Relaxed structures: amorphous In66Zn19Sn15 oxide

A learned potential made each cell by melting and quenching, and DFT then relaxed it at 0 K.

A cell of the glass, with its volume free (In26O59Sn6Zn8), relaxed in r2SCAN+rVV10:
99
Lattice="10.9057 0 0 0 10.9057 0 0 0 10.9057" pbc="T T T"
Sn 9.496 1.29 0.064
Zn 7.081 9.875 0.108
O 7.725 5.74 0.605
O 8.988 3.067 0.912
O 8.155 8.601 1.115
O 5.442 10.393 1.078
O 2.291 6.94 1.218
O 4.775 4.834 1.27
O 5.077 7.516 1.292
O 10.323 6.475 1.515
O 1.014 9.575 1.527
In 5.759 2.992 1.606
Zn 1.674 3.937 1.668
O 9.842 0.737 2.022
Zn 1.291 0.493 2.201
O 7.073 1.358 2.252
In 8.905 5.263 2.324
Zn 9.066 9.838 2.342
Sn 3.769 6.297 2.395
In 0.743 7.713 2.517
O 1.58 2.312 2.597
In 6.566 8.011 2.632
O 4.435 1.759 2.672
O 7.273 3.894 2.895
Sn 5.614 0.144 3.042
Sn 8.691 2.235 2.994
O 2.572 4.844 3.162
O 9.889 3.759 3.524
O 7.379 9.779 3.489
O 10.213 8.945 3.641
O 4.732 9.309 3.646
O 5.221 6.628 3.806
O 7.932 6.609 3.755
O 2.467 7.602 3.805
In 3.189 2.855 3.948
O 1.54 10.799 4.059
Zn 2.885 9.541 4.221
O 10.764 6.263 4.381
In 6.51 5.011 4.48
O 8.956 1.174 4.742
O 4.775 3.951 4.872
In 10.669 10.684 4.963
O 5.778 0.663 5.073
In 9.266 7.713 5.068
In 1.717 6.325 5.317
In 9.798 4.717 5.396
In 4.919 7.96 5.45
In 7.476 10.555 5.596
O 3.04 1.654 5.669
O 7.916 3.796 5.857
O 2.263 4.362 5.919
O 6.709 8.666 6.218
O 3.618 9.537 6.178
O 9.33 9.539 6.156
O 5.935 5.949 6.345
Zn 4.374 0.501 6.474
O 3.45 6.796 6.508
O 0.724 7.856 6.544
In 1.454 2.462 6.595
Sn 4.15 4.837 6.572
O 8.991 6.297 6.645
O 10.803 0.958 6.761
In 9.018 2.204 6.883
O 10.608 3.639 6.99
In 2.367 8.659 7.537
O 7.956 0.535 7.558
In 7.115 4.75 7.609
O 5.113 3.679 7.877
In 10.488 6.852 8.068
In 7.036 8.048 8.123
In 9.822 10.261 8.165
O 1.369 5.744 8.33
O 4.825 0.428 8.428
O 1.091 10.168 8.43
O 2.248 2.758 8.524
O 7.938 3.142 8.703
O 9.002 8.333 8.795
In 6.461 1.591 8.959
O 7.019 6.205 9.041
In 0.474 4.031 9.186
Zn 1.592 1.115 9.255
O 9.767 5.381 9.547
O 4.111 5.731 9.473
O 10.737 2.076 9.62
O 2.924 8.545 9.588
In 3.815 3.667 9.708
O 5.999 8.807 9.725
O 0.367 7.713 10.042
In 2.249 6.464 10.128
In 4.349 10.119 10.188
O 7.739 0.646 10.338
Zn 8.367 4.254 10.327
O 10.198 10.414 10.308
O 5.416 2.638 10.494
Sn 1.172 9.513 10.456
O 2.487 0.19 10.688
In 5.735 6.267 10.703
O 1.934 4.304 10.756
In 9.242 7.225 10.773

A cell of the glass, with its volume free (In26O59Sn6Zn8), relaxed in r2SCAN+rVV10:
99
Lattice="10.909 0 0 0 10.909 0 0 0 10.909" pbc="T T T"
O 8.361 4.066 0.05
In 3.432 3.838 0.175
O 8.939 0.631 0.26
O 6.419 10.311 0.483
O 4.962 7.778 0.615
O 10.782 3.724 0.758
O 2.412 5.493 1.022
In 2.573 0.897 1.107
In 5.656 1.17 1.132
Sn 9.481 5.416 1.086
O 8.021 6.831 1.19
Zn 1.258 9.23 1.204
In 8.875 2.421 1.291
O 5.141 4.73 1.268
In 8.511 9.741 1.273
Zn 5.405 9.229 1.944
O 2.86 2.836 1.992
O 6.896 2.431 2.052
Zn 1.195 4.309 2.059
O 0.075 6.225 2.124
In 3.726 6.662 2.065
O 10.206 9.43 2.439
O 4.237 10.756 2.418
O 1.455 10.876 2.547
O 2.254 8.274 2.719
O 8.922 4.37 2.821
O 7.22 9.109 2.813
Zn 6.053 3.935 2.878
O 9.784 1.736 2.995
In 7.234 6.866 3.059
O 5.165 7.519 3.311
In 0.076 7.808 3.469
In 10.632 0.129 3.932
O 1.098 3.743 3.853
Sn 2.844 10.109 3.859
O 3.327 5.544 3.968
In 3.263 3.036 4.068
O 6.468 5.37 4.241
Sn 9.914 3.292 4.272
O 8.81 7.46 4.358
O 5.271 3.075 4.474
O 2.897 1.058 4.824
In 7.579 9.188 4.883
O 1.084 9.749 4.958
Sn 4.509 6.8 5.14
In 1.504 5.283 5.266
O 3.651 8.855 5.29
O 8.16 2.808 5.438
O 0.434 7.124 5.415
O 9.094 10.499 5.366
O 10.815 1.825 5.462
O 6.103 10.554 5.465
O 10.394 4.622 5.723
Sn 6.477 4.065 5.836
O 6.132 7.884 5.924
In 9.375 6.369 6.048
In 7.219 1.083 6.323
O 2.583 3.757 6.315
In 1.853 1.781 6.496
O 2.816 6.592 6.463
In 1.767 8.461 6.549
O 5.132 5.461 6.667
O 7.83 5.162 6.943
In 4.986 9.602 6.991
Zn 9.739 2.307 7.08
Zn 10.084 10.512 7.07
O 6.026 2.622 7.171
O 8.765 7.656 7.56
In 6.699 6.827 7.675
O 8.612 0.694 7.844
O 0.47 1.084 7.906
In 3.352 5.041 7.932
O 0.322 9.235 7.969
O 3.09 9.408 7.961
O 3.159 1.356 8.114
O 5.846 0.151 8.292
O 9.865 3.508 8.485
O 5.644 8.313 8.687
Sn 4.942 1.919 8.769
Zn 8.737 4.922 8.944
In 1.775 10.75 9.061
O 4.642 3.96 9.266
O 2.966 6.664 9.259
In 9.924 8.12 9.268
O 1.906 4.208 9.515
O 7.064 5.937 9.529
In 7.557 0.153 9.609
In 0.347 2.797 9.752
In 3.875 8.438 9.805
O 10.069 6.055 10.008
O 6.544 2.109 10.064
O 8.283 8.982 10.185
In 1.264 6.212 10.343
In 6.375 4.241 10.55
O 1.074 1.122 10.609
Zn 6.786 7.623 10.583
O 0.603 8.206 10.645
O 4.072 1.751 10.772
O 2.764 9.925 10.801
